Relaxed structures: P-4m2 AlInAs2(001) [zincblende (100)] on Pm-3m BaSnO3(100)

2 cells of AlInAs2(001) on 2 of BaSnO3(100), with [110] along [011]; the film is strained by −0.4% and −0.4% in the plane and +0.4% along its normal. The learned potential PET-MAD placed the film on the substrate, for up to three pairs of terminations. DFT then relaxed up to 6 Å on each side of the interface, with the rest of the substrate held and the rest of the film rigid, and the same atoms of each slab alone.

The interface (8 Al, 16 As, 10 Ba, 8 In, 30 O and 10 Sn atoms), relaxed in r2SCAN+rVV10:
82
Lattice="4.1233 4.1233 0 -4.1233 4.1233 0 0 0 56" pbc="T T F"
O 2.059 2.06 6.968
O 2.059 6.183 6.968
Ba -4.122 4.122 7.093
Ba 0.001 4.122 7.093
O 0 2.06 9.029
O -2.061 4.122 9.029
O 2.062 4.122 9.029
Sn -2.063 6.183 9.008
O 0 6.183 9.029
Sn 2.061 6.183 9.008
O -2.063 2.062 11.078
O 2.061 2.062 11.078
Ba -0.003 4.12 11.107
Ba 4.121 4.12 11.107
Sn -2.062 2.062 13.142
O 0 2.062 13.142
Sn 2.062 2.062 13.142
O -2.062 4.123 13.142
O 2.062 4.123 13.142
O 0 6.185 13.142
Ba 0 0 15.203
O -2.062 2.062 15.203
O 2.062 2.062 15.203
Ba 0 4.123 15.203
Sn -2.062 2.062 17.265
O 0 2.062 17.265
Sn 2.062 2.062 17.265
O -2.062 4.123 17.265
O 2.062 4.123 17.265
O 0 6.185 17.265
Ba 0 0 19.326
O -2.062 2.062 19.326
O 2.062 2.062 19.326
Ba 0 4.123 19.326
O -2.019 4.124 21.329
O 0.001 2.022 21.389
Sn -2.06 2.063 21.389
O 2.033 4.124 21.409
Sn -2.06 6.184 21.389
O 0.001 6.226 21.389
Ba -4.067 4.124 23.407
Ba -0.018 4.124 23.401
O -2.08 2.157 23.462
O -2.08 6.091 23.462
O 2.311 4.124 25.167
Sn 2.019 2.168 25.531
Sn 2.019 6.081 25.531
O -0.022 2.525 25.619
O -2.281 4.124 25.574
O -0.022 5.725 25.618
In -0.75 4.124 27.144
As -1.697 1.851 28.224
As -1.696 6.395 28.223
Al 0.39 1.992 29.57
Al 0.391 6.262 29.57
As 0.35 4.128 30.903
As -3.755 4.127 30.985
In -1.701 4.127 32.546
In 2.423 4.127 32.546
As -1.701 2.066 34.154
As -1.701 6.189 34.154
Al 0.361 2.066 35.508
Al 0.361 6.189 35.508
As -3.762 4.127 36.862
As 0.361 4.127 36.862
In -1.701 4.127 38.47
In 2.423 4.127 38.47
As -1.701 2.066 40.078
As -1.701 6.189 40.078
Al 0.361 2.066 41.432
Al 0.361 6.189 41.432
As -3.762 4.127 42.786
As 0.361 4.127 42.786
In -1.701 4.127 44.394
In 2.423 4.127 44.394
As -1.698 2.05 45.999
As -1.698 6.206 45.998
Al 0.364 2.072 47.377
Al 0.365 6.193 47.376
As -3.356 4.133 48.81
As -0.039 4.132 48.807
In 2.426 4.119 49.026

The strained slab of P-4m2 AlInAs2(001) [zincblende (100)] alone (8 Al, 16 As and 8 In atoms), relaxed in r2SCAN+rVV10:
32
Lattice="4.1233 4.1233 0 -4.1233 4.1233 0 0 0 34.56" pbc="T T F"
In -1.704 4.133 6.637
As 2.42 2.463 6.939
As 2.42 5.804 6.939
Al 0.358 2.072 8.377
Al 0.358 6.194 8.377
As -3.754 4.133 9.751
As 0.346 4.133 9.751
In -1.704 4.133 11.353
In 2.42 4.133 11.353
As -1.704 2.071 12.961
As -1.704 6.195 12.961
Al 0.358 2.071 14.315
Al 0.358 6.195 14.315
As -3.765 4.133 15.669
As 0.358 4.133 15.669
In -1.704 4.133 17.277
In 2.42 4.133 17.277
As -1.704 2.071 18.885
As -1.704 6.195 18.885
Al 0.358 2.071 20.239
Al 0.358 6.195 20.239
As -3.765 4.133 21.593
As 0.358 4.133 21.593
In -1.704 4.133 23.201
In 2.42 4.133 23.201
As -1.701 2.055 24.806
As -1.701 6.211 24.804
Al 0.361 2.077 26.184
Al 0.362 6.199 26.183
As -3.359 4.138 27.617
As -0.042 4.138 27.613
In 2.423 4.125 27.833

The interface (8 Al, 16 As, 10 Ba, 8 In, 30 O and 10 Sn atoms), relaxed in r2SCAN+rVV10:
82
Lattice="4.1233 4.1233 0 -4.1233 4.1233 0 0 0 56" pbc="T T F"
O -0.001 2.059 6.819
Sn 2.06 2.06 6.838
O -2.059 4.122 6.819
O 2.064 4.122 6.819
O -0.001 6.182 6.819
Sn 2.06 6.184 6.838
Ba -0.002 4.12 8.81
Ba -0.002 8.243 8.81
O -2.062 6.184 8.864
O 2.062 6.184 8.864
O 0.001 2.061 10.92
O -2.059 4.122 10.921
O 2.064 4.122 10.921
Sn -2.061 6.183 10.926
O 0.001 6.184 10.92
Sn 2.062 6.183 10.926
Ba 0 0 12.981
O -2.062 2.062 12.981
O 2.062 2.062 12.981
Ba 0 4.123 12.981
Sn -2.062 2.062 15.042
O 0 2.062 15.042
Sn 2.062 2.062 15.042
O -2.062 4.123 15.042
O 2.062 4.123 15.042
O 0 6.185 15.042
Ba 0 0 17.104
O -2.062 2.062 17.104
O 2.062 2.062 17.104
Ba 0 4.123 17.104
Sn -2.062 2.062 19.166
O 0 2.062 19.166
Sn 2.062 2.062 19.166
O -2.062 4.123 19.166
O 2.062 4.123 19.166
O 0 6.185 19.166
Ba 0 0 21.209
O -2.064 2.063 21.241
Ba 0 4.124 21.209
O -2.06 6.185 21.21
Sn -2.062 2.063 23.301
O 0.025 2.061 23.297
Sn 2.061 2.063 23.274
O -2.061 4.149 23.281
O 2.059 4.1 23.279
O -0.026 6.188 23.304
O -2.055 2.061 25.276
Ba -0.004 4.124 25.266
Ba 4.119 4.127 25.266
O 2.059 2.064 25.436
In 2.055 2.066 27.61
As -2.072 3.768 28.328
As 2.051 4.487 28.328
Al -0.011 4.127 29.751
Al 4.112 4.128 29.751
As -0.001 2.066 31.111
As -0.022 6.189 31.111
In 2.051 2.066 32.708
In 2.05 6.19 32.708
As -2.073 4.128 34.316
As 2.051 4.128 34.316
Al -0.011 4.128 35.67
Al 4.112 4.128 35.67
As -0.011 2.066 37.024
As -0.011 6.19 37.024
In 2.051 2.066 38.632
In 2.05 6.19 38.632
As -2.073 4.128 40.24
As 2.051 4.128 40.24
Al -0.011 4.128 41.594
Al 4.112 4.128 41.594
As -0.011 2.066 42.948
As -0.011 6.19 42.948
In 2.051 2.066 44.556
In 2.05 6.19 44.556
As -2.07 4.112 46.16
As 2.053 4.145 46.159
Al -0.007 0.009 47.538
Al -0.009 4.134 47.539
As 0.395 2.072 48.971
As -0.412 6.195 48.968
In 2.054 6.182 49.188
